Relaxed point defects in ZrNbN (P4/nmm)

Each is one defect in a periodic cell, named by the atoms that it adds and removes. Nearby atoms may have rearranged, and its site needn't be the most stable one. Unless it was free, the lattice is the bulk crystal's, which may come from another functional.

One N vacancy (N15Nb16Zr16), relaxed in r2SCAN:
47
Lattice="-6.6495 -6.6495 0 6.6495 -6.6495 0 0 6.6495 7.8488" pbc="T T T"
N -0.829 -10.808 1.087
Zr 0.831 -9.118 1.127
N -4.158 -7.478 1.087
N -0.834 -7.483 1.056
N 2.496 -7.483 1.056
Zr -5.818 -5.818 1.115
Zr -2.469 -5.818 1.127
Zr 4.131 -5.818 1.127
N -4.158 -4.158 1.087
N -0.834 -4.153 1.056
N 2.496 -4.153 1.056
Zr 0.831 -2.519 1.127
N -0.829 -0.829 1.087
Zr -2.494 -9.143 1.174
Zr 0.831 -5.818 1.19
Zr -2.494 -2.494 1.174
Nb -0.826 -7.476 3.241
Nb 2.489 -7.476 3.241
Nb -0.826 -4.161 3.241
Nb 2.489 -4.161 3.241
Nb -4.187 -4.187 3.261
Nb 5.85 -4.187 3.261
Nb -0.8 -0.8 3.261
Nb 2.462 -0.8 3.261
Nb -2.494 -5.818 4.611
Nb 0.831 -5.818 4.6
Nb -5.818 -2.494 4.611
Nb -2.494 -2.494 4.556
Nb 0.831 -2.493 4.611
Nb 4.156 -2.494 4.556
Nb -2.493 0.831 4.611
Nb 0.831 0.831 4.781
Zr -0.835 -4.152 6.708
Zr 2.497 -4.152 6.708
Zr -0.88 -0.88 6.682
Zr 2.542 -0.88 6.682
Zr -4.152 -0.835 6.708
Zr 5.814 -0.835 6.708
Zr -0.88 2.542 6.682
Zr 2.542 2.542 6.682
N 0.831 -5.818 6.761
N -2.494 -2.494 6.782
N 0.831 -2.528 6.773
N 4.156 -2.494 6.782
N -2.528 0.831 6.773
N 4.19 0.831 6.773
N 0.831 4.19 6.773
